Relaxed structures from a DFT study of ZnEt2 adsorbed on bare θ-TaN(0001), ending in Ta

They can include metastable forms and reference structures, such as a clean host or a free molecule. Learned potentials proposed many of the starting structures, and made any amorphous part.

A slab (C4H10N36Ta48Zn), relaxed in r2SCAN+rVV10 with the first 36 atoms held:
99
Lattice="10.1499 0 0 -5.0749 8.79 0 0 0 33" pbc="T T F"
Ta 0 0 5
Ta 5.075 0 5
Ta 2.537 1.465 5
Ta 7.612 1.465 5
Ta 0 2.93 5
Ta 5.075 2.93 5
Ta -2.537 4.395 5
Ta 2.537 4.395 5
Ta 0 5.86 5
Ta 5.075 5.86 5
Ta -2.537 7.325 5
Ta 2.537 7.325 5
N 3.383 0 6.44
N 8.458 0 6.44
N 0.846 1.465 6.44
N 5.921 1.465 6.44
N -1.692 2.93 6.44
N 3.383 2.93 6.44
N 0.846 4.395 6.44
N 5.921 4.395 6.44
N -1.692 5.86 6.44
N 3.383 5.86 6.44
N -4.229 7.325 6.44
N 0.846 7.325 6.44
Ta 0 0 7.88
Ta 5.075 0 7.88
Ta 2.537 1.465 7.88
Ta 7.612 1.465 7.88
Ta 0 2.93 7.88
Ta 5.075 2.93 7.88
Ta -2.537 4.395 7.88
Ta 2.537 4.395 7.88
Ta 0 5.86 7.88
Ta 5.075 5.86 7.88
Ta -2.537 7.325 7.88
Ta 2.537 7.325 7.88
N 3.383 0 9.322
N 0.847 1.465 9.322
N 5.919 1.466 9.325
N -1.692 2.93 9.321
N 3.385 2.929 9.325
N 0.845 4.394 9.32
N 5.919 4.391 9.325
N -1.693 5.858 9.322
N 3.383 5.859 9.321
N 0.845 7.326 9.322
N 5.92 7.323 9.321
N 3.383 8.789 9.32
Ta 5.073 0.003 10.77
Ta 2.54 1.465 10.773
Ta 7.611 1.466 10.767
Ta 0.001 2.931 10.767
Ta 5.074 2.929 10.781
Ta 2.538 4.394 10.768
Ta 7.61 4.393 10.77
Ta -0.002 5.86 10.764
Ta 5.074 5.857 10.769
Ta -2.538 7.325 10.767
Ta 2.537 7.326 10.766
Ta -5.074 8.789 10.764
N 8.461 0 12.174
N 0.851 1.462 12.18
N 5.925 1.457 12.183
N -1.686 2.925 12.174
N 3.374 2.929 12.185
N 0.845 4.397 12.174
N 5.918 4.39 12.204
N -1.69 5.858 12.173
N 3.376 5.863 12.171
N 0.839 7.328 12.178
N 5.918 7.327 12.171
N -1.695 8.781 12.185
Ta 2.506 1.461 13.648
Ta 7.647 1.45 13.639
Ta 0.009 2.944 13.648
Ta -2.526 4.393 13.636
Ta 2.504 4.423 13.64
Ta -0.012 5.866 13.639
Ta 5.067 5.872 13.633
Ta -2.549 7.305 13.648
Ta 2.546 7.338 13.645
Ta -5.065 8.785 13.638
Ta 0.01 8.758 13.639
Ta 5.057 2.887 13.732
H 4.288 1.609 15.066
C 4.729 2.392 15.947
Zn 5.841 4.332 15.853
H 3.798 2.728 16.418
H 6.516 1.297 16.556
C 5.513 1.532 16.925
H 5.008 0.585 17.143
H -2.555 6.534 17.207
H 5.943 7.11 17.35
C 6.16 4.965 17.682
C -3.486 6.403 17.768
H 5.608 2.067 17.875
H 6.888 4.273 18.121
H 5.229 4.841 18.246
H -3.289 6.707 18.802

A slab (C4H10N36Ta48Zn), relaxed in r2SCAN+rVV10 with the first 36 atoms held:
99
Lattice="10.1499 0 0 -5.0749 8.79 0 0 0 33" pbc="T T F"
Ta 0 0 5
Ta 5.075 0 5
Ta 2.537 1.465 5
Ta 7.612 1.465 5
Ta 0 2.93 5
Ta 5.075 2.93 5
Ta -2.537 4.395 5
Ta 2.537 4.395 5
Ta 0 5.86 5
Ta 5.075 5.86 5
Ta -2.537 7.325 5
Ta 2.537 7.325 5
N 3.383 0 6.44
N 8.458 0 6.44
N 0.846 1.465 6.44
N 5.921 1.465 6.44
N -1.692 2.93 6.44
N 3.383 2.93 6.44
N 0.846 4.395 6.44
N 5.921 4.395 6.44
N -1.692 5.86 6.44
N 3.383 5.86 6.44
N -4.229 7.325 6.44
N 0.846 7.325 6.44
Ta 0 0 7.88
Ta 5.075 0 7.88
Ta 2.537 1.465 7.88
Ta 7.612 1.465 7.88
Ta 0 2.93 7.88
Ta 5.075 2.93 7.88
Ta -2.537 4.395 7.88
Ta 2.537 4.395 7.88
Ta 0 5.86 7.88
Ta 5.075 5.86 7.88
Ta -2.537 7.325 7.88
Ta 2.537 7.325 7.88
N 0.845 1.464 9.32
N 5.921 1.464 9.32
N -1.694 2.932 9.323
N 3.383 2.93 9.322
N 0.844 4.396 9.321
N 5.923 4.394 9.324
N -1.695 5.859 9.327
N 3.383 5.859 9.321
N -4.228 7.324 9.324
N 0.845 7.322 9.322
N -1.694 8.786 9.323
N 3.384 8.789 9.322
Ta 0.004 0.001 10.769
Ta 2.537 1.463 10.764
Ta 7.612 1.466 10.765
Ta -0.001 2.933 10.765
Ta 5.078 2.928 10.766
Ta 2.536 4.396 10.764
Ta 7.61 4.395 10.78
Ta -0.004 5.861 10.774
Ta 5.078 5.86 10.769
Ta -2.54 7.323 10.778
Ta 2.537 7.324 10.765
Ta -0.001 8.788 10.764
N 3.386 0.009 12.176
N 8.463 0.001 12.173
N 0.845 1.474 12.179
N 5.922 1.455 12.177
N 3.384 2.925 12.17
N 8.459 2.921 12.18
N 0.847 4.398 12.178
N 5.914 4.386 12.185
N -1.704 5.857 12.212
N 3.383 5.856 12.171
N 0.848 7.321 12.177
N 5.914 7.329 12.182
Ta 5.095 0.005 13.631
Ta 7.64 1.426 13.634
Ta 2.562 1.504 13.635
Ta 0.014 2.925 13.632
Ta 5.047 2.911 13.641
Ta 2.531 4.399 13.645
Ta 5.027 5.845 13.639
Ta -0.017 5.864 13.644
Ta 2.542 7.315 13.646
Ta 10.123 0.013 13.651
Ta 7.602 4.344 13.708
Ta -2.545 7.381 13.696
H -3.277 8.511 15.255
H 7.083 3.292 15.493
Zn -2.304 5.894 15.773
C -3.031 7.769 16.145
C 7.356 4.033 16.332
H -4.026 7.556 16.55
H -0.788 3.271 16.704
H -1.189 8.761 16.742
H 6.391 4.138 16.838
C -2.199 8.591 17.122
C -1.757 3.335 17.206
H 2.427 0.778 17.327
H 8.09 2.316 17.47
H -1.608 3.888 18.138
H -2.118 8.062 18.076

A slab (C4H10N36Ta48Zn), relaxed in r2SCAN+rVV10 with the first 36 atoms held:
99
Lattice="10.1499 0 0 -5.0749 8.79 0 0 0 33" pbc="T T F"
Ta 0 0 5
Ta 5.075 0 5
Ta 2.537 1.465 5
Ta 7.612 1.465 5
Ta 0 2.93 5
Ta 5.075 2.93 5
Ta -2.537 4.395 5
Ta 2.537 4.395 5
Ta 0 5.86 5
Ta 5.075 5.86 5
Ta -2.537 7.325 5
Ta 2.537 7.325 5
N 3.383 0 6.44
N 8.458 0 6.44
N 0.846 1.465 6.44
N 5.921 1.465 6.44
N -1.692 2.93 6.44
N 3.383 2.93 6.44
N 0.846 4.395 6.44
N 5.921 4.395 6.44
N -1.692 5.86 6.44
N 3.383 5.86 6.44
N -4.229 7.325 6.44
N 0.846 7.325 6.44
Ta 0 0 7.88
Ta 5.075 0 7.88
Ta 2.537 1.465 7.88
Ta 7.612 1.465 7.88
Ta 0 2.93 7.88
Ta 5.075 2.93 7.88
Ta -2.537 4.395 7.88
Ta 2.537 4.395 7.88
Ta 0 5.86 7.88
Ta 5.075 5.86 7.88
Ta -2.537 7.325 7.88
Ta 2.537 7.325 7.88
N 8.458 0 9.324
N 0.845 1.464 9.323
N 5.92 1.464 9.323
N -1.693 2.931 9.323
N 3.383 2.929 9.324
N 0.844 4.395 9.322
N 5.922 4.394 9.324
N -1.693 5.857 9.325
N 3.383 5.859 9.321
N -4.228 7.324 9.322
N 0.844 7.323 9.322
N -1.693 8.788 9.321
Ta -0.001 0.001 10.768
Ta 2.537 1.465 10.767
Ta 7.61 1.466 10.769
Ta -0.001 2.932 10.769
Ta 5.077 2.928 10.769
Ta -2.538 4.394 10.774
Ta 2.539 4.395 10.766
Ta -0.001 5.859 10.768
Ta 5.078 5.86 10.768
Ta -2.539 7.323 10.768
Ta 2.537 7.324 10.767
Ta -0.003 8.787 10.767
N 3.376 0 12.178
N 0.846 1.463 12.181
N 5.917 1.465 12.181
N -1.688 2.936 12.189
N 3.384 2.93 12.181
N 0.85 4.393 12.18
N 5.918 4.395 12.19
N -1.697 5.851 12.201
N 3.387 5.851 12.177
N -4.23 7.33 12.178
N 0.844 7.322 12.18
N 3.385 8.788 12.18
Ta 5.079 0.019 13.632
Ta 2.542 1.452 13.649
Ta 7.625 1.464 13.639
Ta 0.02 2.895 13.642
Ta 5.062 2.948 13.646
Ta 2.529 4.39 13.648
Ta 5.03 5.862 13.637
Ta -2.552 7.346 13.649
Ta 2.531 7.32 13.64
Ta 7.615 4.385 13.694
Ta 0.027 5.851 13.65
Ta 5.079 8.771 13.653
C -1.679 5.883 15.304
H 7.354 3.913 15.691
H -0.598 5.99 15.652
H -2.109 6.881 15.652
Zn 1.708 8.781 15.855
C -2.302 4.811 16.204
H -1.55 4.336 16.834
H 7.037 5.221 16.806
H 0.774 6.477 17.676
H -0.502 7.693 17.74
C 1.515 8.525 17.791
C 0.493 7.437 18.118
H 6.297 0.691 18.236
H 2.499 8.271 18.198
H 0.393 7.278 19.198

A slab (C4H10N36Ta48Zn), relaxed in rev-vdW-DF2 with the first 36 atoms held:
99
Lattice="10.1844 0 0 -5.0922 8.8199 0 0 0 33.1122" pbc="T T F"
Ta 0 0 5.017
Ta 5.092 0 5.017
Ta 2.546 1.47 5.017
Ta 7.638 1.47 5.017
Ta 0 2.94 5.017
Ta 5.092 2.94 5.017
Ta -2.546 4.41 5.017
Ta 2.546 4.41 5.017
Ta 0 5.88 5.017
Ta 5.092 5.88 5.017
Ta -2.546 7.35 5.017
Ta 2.546 7.35 5.017
N 3.394 0 6.462
N 8.487 0 6.462
N 0.849 1.47 6.462
N 5.941 1.47 6.462
N -1.698 2.94 6.462
N 3.395 2.94 6.462
N 0.849 4.41 6.462
N 5.941 4.41 6.462
N -1.698 5.88 6.462
N 3.394 5.88 6.462
N -4.243 7.35 6.462
N 0.849 7.35 6.462
Ta 0 0 7.907
Ta 5.092 0 7.907
Ta 2.546 1.47 7.907
Ta 7.638 1.47 7.907
Ta 0 2.94 7.907
Ta 5.092 2.94 7.907
Ta -2.546 4.41 7.907
Ta 2.546 4.41 7.907
Ta 0 5.88 7.907
Ta 5.092 5.88 7.907
Ta -2.546 7.35 7.907
Ta 2.546 7.35 7.907
N 3.394 0 9.354
N 8.487 -0.001 9.352
N 0.85 1.47 9.354
N 5.939 1.472 9.357
N -1.698 2.94 9.353
N 3.397 2.939 9.357
N 0.848 4.409 9.352
N 5.939 4.406 9.357
N -1.699 5.879 9.354
N 3.395 5.879 9.353
N 5.94 7.348 9.353
N 0.848 7.351 9.354
Ta 0.001 -0.001 10.8
Ta 5.091 0.003 10.806
Ta 2.549 1.47 10.809
Ta 7.637 1.47 10.804
Ta 0 2.941 10.803
Ta 5.091 2.939 10.818
Ta 2.547 4.409 10.805
Ta 7.636 4.408 10.807
Ta -0.002 5.88 10.8
Ta 5.092 5.877 10.805
Ta -2.546 7.35 10.803
Ta 2.546 7.351 10.801
N 8.489 -0.001 12.216
N 0.854 1.467 12.221
N 5.944 1.463 12.227
N -1.692 2.935 12.215
N 3.388 2.939 12.23
N 0.847 4.412 12.216
N 5.936 4.402 12.246
N -1.695 5.878 12.216
N 3.388 5.883 12.212
N 0.842 7.353 12.218
N 5.938 7.353 12.213
N -1.7 8.812 12.226
Ta 2.512 1.468 13.689
Ta 7.67 1.456 13.682
Ta 0.009 2.953 13.69
Ta -2.535 4.406 13.679
Ta 2.515 4.436 13.683
Ta -0.01 5.885 13.682
Ta 5.081 5.892 13.674
Ta -2.556 7.334 13.688
Ta 2.554 7.362 13.687
Ta -5.083 8.817 13.681
Ta 0.013 8.785 13.678
Ta 5.079 2.902 13.781
H 4.303 1.613 15.132
Zn 5.866 4.385 15.919
C 4.75 2.398 16.002
H 3.819 2.752 16.477
H 6.53 1.263 16.595
C 5.536 1.539 16.986
H 5.007 0.604 17.241
H -2.635 6.645 17.311
H 5.866 7.171 17.446
C 6.153 5.024 17.769
H 5.672 2.095 17.927
C -3.572 6.479 17.866
H 6.901 4.344 18.211
H 5.21 4.866 18.321
H -3.392 6.783 18.912

A slab (C4H10N36Ta48Zn), relaxed in vdW-DF2 with the first 36 atoms held:
99
Lattice="10.427 0 0 -5.2135 9.03 0 0 0 33.9009" pbc="T T F"
Ta 0 0 5.136
Ta 5.214 0 5.136
Ta 2.606 1.505 5.136
Ta 7.82 1.505 5.136
Ta 0 3.01 5.136
Ta 5.214 3.01 5.136
Ta -2.606 4.515 5.136
Ta 2.606 4.515 5.136
Ta 0 6.02 5.136
Ta 5.213 6.02 5.136
Ta -2.606 7.525 5.136
Ta 2.606 7.525 5.136
N 3.475 0 6.616
N 8.689 0 6.616
N 0.869 1.505 6.616
N 6.083 1.505 6.616
N -1.738 3.01 6.616
N 3.475 3.01 6.616
N 0.869 4.515 6.616
N 6.083 4.515 6.616
N -1.738 6.02 6.616
N 3.475 6.02 6.616
N -4.345 7.525 6.616
N 0.869 7.525 6.616
Ta 0 0 8.095
Ta 5.214 0 8.095
Ta 2.606 1.505 8.095
Ta 7.82 1.505 8.095
Ta 0 3.01 8.095
Ta 5.214 3.01 8.095
Ta -2.606 4.515 8.095
Ta 2.606 4.515 8.095
Ta 0 6.02 8.095
Ta 5.213 6.02 8.095
Ta -2.606 7.525 8.095
Ta 2.606 7.525 8.095
N 3.475 0.001 9.576
N 8.688 0 9.578
N 0.869 1.505 9.576
N 6.081 1.506 9.578
N -1.738 3.01 9.577
N 3.477 3.01 9.58
N 0.87 4.514 9.576
N 6.081 4.513 9.579
N -1.738 6.019 9.578
N 3.475 6.018 9.576
N 0.869 7.525 9.577
N 6.082 7.523 9.577
Ta 5.211 0.004 11.062
Ta 2.608 1.506 11.063
Ta 7.82 1.507 11.063
Ta 0.005 3.01 11.061
Ta 5.214 3.011 11.07
Ta 2.608 4.514 11.064
Ta 7.82 4.513 11.064
Ta 0 6.022 11.062
Ta 5.211 6.017 11.064
Ta -2.609 7.523 11.061
Ta 2.606 7.526 11.062
Ta -5.213 9.028 11.061
N 3.471 0.003 12.502
N 8.687 0.001 12.503
N 0.867 1.502 12.506
N 6.081 1.506 12.514
N -1.733 3.004 12.502
N 3.484 3.007 12.533
N 0.871 4.518 12.507
N 6.079 4.506 12.519
N -1.735 6.018 12.506
N 3.466 6.019 12.505
N 0.869 7.526 12.502
N 6.079 7.524 12.504
Ta -0.001 0.013 14.018
Ta 2.596 1.46 14.024
Ta 7.814 1.498 14.018
Ta -0.04 3.01 14.01
Ta 7.813 4.521 14.021
Ta 2.597 4.551 14.028
Ta 0.011 6.006 14.022
Ta 5.222 6.052 14.014
Ta -2.591 7.54 14.016
Ta 2.618 7.511 14.025
Ta 0.02 8.991 14.012
Ta 5.215 3.003 14.063
C 3.413 2.991 15.773
H 2.748 2.128 16.072
H 2.774 3.866 16.088
H 5.629 2.94 16.288
Zn -3.427 6.073 16.325
C 4.617 2.956 16.763
H 4.588 2.05 17.37
H 4.624 3.839 17.403
C 6.734 6.067 18.332
H 4.534 6.173 18.329
H 5.317 7.742 18.44
H 6.806 5.028 18.668
H -2.849 6.605 18.773
C 5.392 6.7 18.761
H 5.268 6.683 19.85

A slab (C4H10N36Ta48Zn), relaxed in rev-vdW-DF2 with the first 36 atoms held:
99
Lattice="10.1844 0 0 -5.0922 8.8199 0 0 0 33.1122" pbc="T T F"
Ta 0 0 5.017
Ta 5.092 0 5.017
Ta 2.546 1.47 5.017
Ta 7.638 1.47 5.017
Ta 0 2.94 5.017
Ta 5.092 2.94 5.017
Ta -2.546 4.41 5.017
Ta 2.546 4.41 5.017
Ta 0 5.88 5.017
Ta 5.092 5.88 5.017
Ta -2.546 7.35 5.017
Ta 2.546 7.35 5.017
N 3.394 0 6.462
N 8.487 0 6.462
N 0.849 1.47 6.462
N 5.941 1.47 6.462
N -1.698 2.94 6.462
N 3.395 2.94 6.462
N 0.849 4.41 6.462
N 5.941 4.41 6.462
N -1.698 5.88 6.462
N 3.394 5.88 6.462
N -4.243 7.35 6.462
N 0.849 7.35 6.462
Ta 0 0 7.907
Ta 5.092 0 7.907
Ta 2.546 1.47 7.907
Ta 7.638 1.47 7.907
Ta 0 2.94 7.907
Ta 5.092 2.94 7.907
Ta -2.546 4.41 7.907
Ta 2.546 4.41 7.907
Ta 0 5.88 7.907
Ta 5.092 5.88 7.907
Ta -2.546 7.35 7.907
Ta 2.546 7.35 7.907
N 8.486 0 9.356
N 0.848 1.47 9.355
N 5.941 1.469 9.355
N -1.698 2.941 9.355
N 3.395 2.94 9.356
N 0.847 4.41 9.354
N 5.942 4.41 9.356
N -1.698 5.878 9.356
N 3.395 5.879 9.354
N -4.242 7.349 9.354
N 0.848 7.349 9.354
N -1.698 8.819 9.353
Ta -0.001 0.001 10.804
Ta 2.546 1.47 10.804
Ta 7.637 1.471 10.806
Ta -0.001 2.942 10.806
Ta 5.094 2.939 10.806
Ta -2.546 4.41 10.809
Ta 2.547 4.41 10.803
Ta -0.001 5.879 10.803
Ta 5.095 5.88 10.804
Ta -2.547 7.348 10.803
Ta 2.546 7.349 10.803
Ta -0.003 8.817 10.803
N 3.389 0 12.219
N 0.849 1.467 12.223
N 5.937 1.472 12.223
N -1.695 2.947 12.23
N 3.394 2.941 12.222
N 0.851 4.409 12.221
N 5.94 4.411 12.232
N -1.703 5.87 12.24
N 3.397 5.872 12.22
N 0.846 7.347 12.222
N -4.244 7.354 12.219
N 3.398 8.818 12.223
Ta 5.098 0.02 13.676
Ta 2.551 1.457 13.693
Ta 7.649 1.47 13.683
Ta 0.015 2.906 13.684
Ta 5.082 2.958 13.688
Ta -2.541 4.405 13.732
Ta 2.537 4.405 13.692
Ta 0.027 5.868 13.69
Ta 5.052 5.881 13.681
Ta 2.537 7.346 13.687
Ta -2.563 7.371 13.689
Ta 5.095 8.8 13.694
C -1.684 5.903 15.35
H 7.372 3.935 15.748
H -0.593 6.015 15.697
H -2.113 6.914 15.696
Zn 6.799 0.002 15.933
C -2.31 4.834 16.26
H -1.551 4.356 16.895
H 7.064 5.256 16.87
H 0.698 6.555 17.811
H -0.551 7.819 17.858
C 1.5 8.593 17.888
C 0.446 7.54 18.238
H 6.327 0.755 18.313
H 2.486 8.318 18.296
H 0.347 7.402 19.329

A slab (C4H10N36Ta48Zn), relaxed in vdW-DF2 with the first 36 atoms held:
99
Lattice="10.427 0 0 -5.2135 9.03 0 0 0 33.9009" pbc="T T F"
Ta 0 0 5.136
Ta 5.214 0 5.136
Ta 2.606 1.505 5.136
Ta 7.82 1.505 5.136
Ta 0 3.01 5.136
Ta 5.214 3.01 5.136
Ta -2.606 4.515 5.136
Ta 2.606 4.515 5.136
Ta 0 6.02 5.136
Ta 5.213 6.02 5.136
Ta -2.606 7.525 5.136
Ta 2.606 7.525 5.136
N 3.475 0 6.616
N 8.689 0 6.616
N 0.869 1.505 6.616
N 6.083 1.505 6.616
N -1.738 3.01 6.616
N 3.475 3.01 6.616
N 0.869 4.515 6.616
N 6.083 4.515 6.616
N -1.738 6.02 6.616
N 3.475 6.02 6.616
N -4.345 7.525 6.616
N 0.869 7.525 6.616
Ta 0 0 8.095
Ta 5.214 0 8.095
Ta 2.606 1.505 8.095
Ta 7.82 1.505 8.095
Ta 0 3.01 8.095
Ta 5.214 3.01 8.095
Ta -2.606 4.515 8.095
Ta 2.606 4.515 8.095
Ta 0 6.02 8.095
Ta 5.213 6.02 8.095
Ta -2.606 7.525 8.095
Ta 2.606 7.525 8.095
N 8.688 0 9.578
N 0.868 1.505 9.577
N 6.082 1.504 9.577
N -1.739 3.011 9.578
N 3.475 3.01 9.578
N 0.867 4.515 9.577
N 6.084 4.515 9.578
N -1.739 6.018 9.58
N 3.476 6.019 9.576
N -4.343 7.524 9.576
N 0.868 7.523 9.576
N -1.738 9.028 9.575
Ta -0.001 0.002 11.062
Ta 2.606 1.506 11.062
Ta 7.818 1.505 11.064
Ta -0.002 3.013 11.064
Ta 5.216 3.008 11.063
Ta -2.607 4.514 11.07
Ta 2.608 4.516 11.061
Ta -0.001 6.019 11.063
Ta 5.218 6.021 11.063
Ta -2.607 7.523 11.063
Ta 2.607 7.524 11.062
Ta -0.003 9.025 11.062
N 0.868 1.504 12.504
N 6.079 1.504 12.504
N -1.739 3.016 12.515
N 3.475 3.011 12.504
N 0.871 4.518 12.505
N 6.082 4.513 12.515
N -1.745 6.008 12.533
N 3.48 6.014 12.502
N -4.341 7.531 12.504
N 0.868 7.517 12.507
N -1.745 9.028 12.504
N 3.478 9.028 12.507
Ta 5.218 0.025 14.009
Ta 2.612 1.489 14.022
Ta 7.833 1.511 14.017
Ta 0.017 2.97 14.015
Ta 5.204 3.032 14.016
Ta 2.594 4.51 14.023
Ta 0.037 6.005 14.025
Ta 5.166 6.019 14.012
Ta 2.598 7.516 14.021
Ta -2.629 7.555 14.027
Ta 5.221 9.007 14.024
Ta 7.824 4.505 14.063
C -1.718 6.052 15.774
H -0.641 6.166 16.088
H -2.134 7.052 16.087
Zn 6.964 0.002 16.323
H 7.593 4.127 16.266
C -2.335 5.004 16.749
H -1.564 4.564 17.383
H -3.114 5.459 17.361
H 0.6 6.805 18.255
H -0.573 8.126 18.285
C 1.519 8.799 18.322
H 6.52 0.755 18.745
C 0.397 7.797 18.672
H 2.479 8.468 18.728
H 0.288 7.675 19.756
